Relaxed surfaces of Sr2TbRuO6 (P21/c)

Miller indices refer to the conventional cell with roughly a = 5.8 Å, b = 5.8 Å, c = 10.0 Å, beta = 125.0°. A slab's termination, or an adsorbate's site, needn't be the most stable one. Unless it was free, the lattice is the bulk crystal's, which may come from another functional.

A (001) slab (24 O, 4 Ru, 8 Sr and 4 Tb atoms), relaxed in r2SCAN with the first 17 atoms held:
40
Lattice="5.7772 0 0 0 5.8281 0 0 0 30.2106" pbc="T T F"
Sr 0.118 2.706 11.946
Sr 2.911 5.62 11.934
O 5.417 0.11 12.085
O 1.632 1.154 13.671
O 1.208 4.254 13.653
Ru 0.084 0 13.987
Tb 2.973 2.914 13.987
O 4.738 1.574 14.321
O 4.313 4.674 14.304
O 0.528 5.718 15.89
Sr 3.035 0.208 16.041
Sr 0.05 3.122 16.029
O 2.557 2.804 16.18
O 4.124 4.488 17.748
O 4.549 1.76 17.766
Tb 0.112 0 18.082
Ru 3.001 2.914 18.082
O 0.488 5.622 7.715
O 2.616 2.792 7.948
Sr 2.834 0.249 8.012
Sr 0.188 3.186 8.018
O 4.567 1.839 9.589
O 4.021 4.551 9.583
Ru 2.968 2.932 9.847
Tb 0.037 0.028 9.85
O 1.875 1.299 10.138
O 1.351 4.019 10.142
O 3.357 3.024 11.783
O 1.882 1.34 18.409
O 1.459 4.068 18.407
O 3.407 2.985 20.044
O 5.479 0.018 20.205
Sr 2.946 5.66 20.213
Sr 0.171 2.799 20.254
O 1.546 1.261 21.812
O 1.435 4.38 21.841
Ru 0.086 5.786 22.002
Tb 3.047 2.853 22.198
O 4.681 1.383 22.349
O 4.545 4.496 22.338

A (11-1) slab (36 O, 6 Ru, 12 Sr and 6 Tb atoms), relaxed in r2SCAN with the first 20 atoms held:
60
Lattice="8.1898 0 0 0.0396 8.2062 0 0 0 26.2217" pbc="T T F"
O 6.344 7.945 11.803
O 3.808 5.977 11.878
O 0.365 6.259 11.898
O 2.229 3.685 11.958
Tb 0.04 4.067 12.187
Ru 4.135 4.067 12.187
Ru 0.059 8.17 12.187
Tb 4.154 8.17 12.187
O 6.04 4.449 12.415
O 7.904 1.875 12.476
O 4.461 2.157 12.495
O 1.925 0.189 12.571
Sr 2.093 2.179 14.126
O 3.829 4.339 14.1
Sr 2.1 6.214 14.058
O 7.923 7.845 14.094
Sr 6.176 1.816 14.351
O 0.386 4.356 14.382
Sr 6.208 5.987 14.419
O 4.48 7.862 14.377
O 6.367 4.108 7.832
O 4.055 1.857 7.948
O 0.141 2.211 7.949
O 2.26 8.053 7.951
Tb 4.173 4.067 8.061
Tb 0.04 8.205 8.07
Ru 8.188 4.071 8.254
Ru 4.118 8.204 8.28
O 1.954 4.165 8.418
O 8.174 6.008 8.447
O 4.21 6.27 8.447
O 6.01 0.024 8.465
Sr 2.054 2.116 9.883
Sr 2.084 6.223 9.941
O 3.788 0.291 10.074
O 7.882 3.786 10.053
Sr 6.176 6.029 10.088
O 0.311 0.282 10.221
Sr 6.163 1.887 10.195
O 4.433 3.806 10.214
O 3.792 1.855 16.04
O 6.338 3.757 16.001
O 0.41 2.127 16.063
O 2.284 7.749 16.055
Ru 0.076 4.037 16.331
Tb 4.111 4.052 16.333
Tb 0.074 8.133 16.33
Ru 4.189 8.149 16.313
O 6.051 0.341 16.491
O 7.91 5.943 16.545
O 4.533 6.237 16.601
O 1.956 4.329 16.731
Sr 2.043 1.995 18.077
Sr 2.213 6.448 18.132
O 3.876 0.171 18.216
Sr 6.137 2.041 18.222
O 7.94 3.763 18.232
Sr 6.247 5.68 18.284
O 0.526 0.085 18.457
O 4.599 3.869 18.483

A (010) slab (24 O, 4 Ru, 8 Sr and 4 Tb atoms), relaxed in r2SCAN:
40
Lattice="5.7772 0 0 -0.0562 8.1896 0 0 0 26.8227" pbc="T T F"
O 4.958 4.043 8.055
O 4.534 0.131 8.184
O 2.512 1.87 8.877
Tb 3.064 4.031 8.906
Sr 5.642 6.147 8.976
O 3.037 6.271 9.149
Ru 3.002 0.04 9.188
Sr 0.026 2.088 9.188
O 1.153 7.992 10.074
O 1.12 4.348 10.388
O 3.833 0.237 10.829
O 4.121 3.801 10.81
Sr 2.765 6.065 11.747
O 0.346 2.185 11.853
Ru 5.746 4.086 11.913
Tb 0.029 0.01 11.952
O 5.326 6.004 11.962
Sr 2.878 2.099 12.226
O 1.494 4.373 13.109
O 1.672 7.889 13.303
O 4.59 3.793 13.521
O 4.41 0.28 13.714
Sr -0.038 6.194 14.597
O 2.466 1.909 14.863
Tb 2.89 4.105 14.871
Ru 2.829 8.18 14.911
O 3.207 6.279 14.968
Sr 5.682 1.969 15.077
O 0.918 4.333 15.995
O 1.205 7.895 16.015
O 4.038 0.251 16.435
O 4.071 3.897 16.748
Ru 0.085 4.134 17.635
Sr 2.886 6.181 17.634
O 0.176 2.176 17.673
Sr 2.781 2.051 17.844
O 5.372 5.964 17.948
Tb 0.146 8.125 17.917
O 1.618 4.225 18.64
O 2.041 8.138 18.767

A (11-1) slab (72 O, 12 Ru, 24 Sr and 12 Tb atoms), relaxed in r2SCAN with the first 56 atoms held:
120
Lattice="8.2063 0 0 -0.0791 16.3793 0 0 0 28.0695" pbc="T T F"
O 3.704 0.285 11.839
O 0.179 4.362 11.845
Sr 2.046 6.099 11.803
O 3.665 8.474 11.839
O 0.139 12.552 11.845
Sr 2.006 14.289 11.803
Sr 6.216 6.087 11.871
Sr 6.177 14.276 11.871
Sr 5.873 2.003 12.096
O 3.705 3.728 12.122
O 0.179 7.805 12.127
Sr 5.834 10.193 12.096
O 3.665 11.917 12.122
O 0.14 15.995 12.127
Sr 1.838 1.99 12.164
Sr 1.798 10.18 12.164
O 7.864 1.844 13.651
O 5.884 4.37 13.726
O 6.149 7.815 13.746
O 7.824 10.034 13.651
O 5.844 12.56 13.726
O 6.11 16.004 13.746
O 3.584 5.938 13.806
O 3.545 14.128 13.806
Ru 3.975 4.035 14.035
Tb 8.078 4.035 14.035
Tb 3.956 8.13 14.035
Ru 8.059 8.13 14.035
Ru 3.936 12.225 14.035
Tb 8.039 12.225 14.035
Tb 3.916 16.319 14.035
Ru 8.019 16.319 14.035
O 1.801 0.255 14.324
O 4.366 2.131 14.263
O 2.067 3.7 14.343
O 1.762 8.445 14.324
O 4.327 10.321 14.263
O 2.027 11.889 14.343
O 0.087 6.225 14.419
O 0.047 14.415 14.419
O 7.771 0.265 15.942
O 4.246 4.342 15.948
Sr 6.113 6.079 15.906
O 7.732 8.454 15.942
O 4.206 12.532 15.948
Sr 6.073 14.269 15.906
Sr 2.077 6.067 15.974
Sr 2.038 14.256 15.974
Sr 1.734 1.983 16.199
O 7.772 3.708 16.224
O 4.247 7.785 16.23
Sr 1.695 10.173 16.199
O 7.732 11.897 16.224
O 4.207 15.975 16.23
Sr 5.905 1.97 16.267
Sr 5.865 10.16 16.267
O 7.931 8.941 7.749
O 4.166 12.554 7.764
O 7.894 12.088 8.001
Sr 1.584 10.332 8.062
Sr 6.12 10.382 8.08
Sr 2.332 14.253 8.06
O 4.165 15.868 8.057
Sr 5.857 14.167 8.228
O 3.85 9.9 9.237
O 3.901 1.825 9.691
O 7.79 5.889 9.717
O 2.113 7.957 9.679
Tb 8.052 8.057 9.677
O 1.806 12.457 9.671
O 7.841 14.208 9.686
O 2.009 15.976 9.716
O 1.771 4.26 9.76
Tb 3.978 3.951 9.932
Tb 3.959 12.112 9.906
Ru 8.1 12.26 9.913
Ru 3.961 16.346 9.879
Tb 8.168 0.055 10.037
Ru 3.948 8.13 10.04
Ru 8.111 4.076 10.069
O 5.974 -0.001 10.216
O 5.866 8.433 10.188
O 0.191 10.353 10.194
O 6.164 11.988 10.174
O 4.139 14.302 10.236
O 0.086 2.173 10.306
O 6.177 3.874 10.319
O 4.156 6.247 10.316
O 3.772 1.957 17.834
O 3.755 10.012 17.753
O 1.735 12.385 17.75
O 7.825 14.086 17.764
O 1.747 4.272 17.895
O 7.72 5.907 17.875
O 2.045 7.826 17.881
O 1.937 16.26 17.853
Ru 3.963 8.13 18.03
Ru 8.006 12.184 18
Tb 7.95 16.204 18.033
Tb 3.933 12.309 18.137
Ru 8.018 3.999 18.157
Tb 3.952 4.147 18.164
Ru 3.871 16.293 18.19
O 6.14 12 18.31
O 5.902 0.284 18.354
O 0.07 2.052 18.384
O 6.106 3.802 18.398
Tb 8.066 8.203 18.393
O 5.798 8.303 18.39
O 0.121 10.37 18.352
O 4.011 14.434 18.379
O 4.061 6.359 18.833
Sr 2.054 2.092 19.842
O 3.746 0.391 20.013
Sr 5.579 2.006 20.01
Sr 1.791 5.877 19.989
Sr 6.328 5.927 20.008
O 0.017 4.171 20.068
O 3.746 3.705 20.306
O -0.02 7.318 20.32
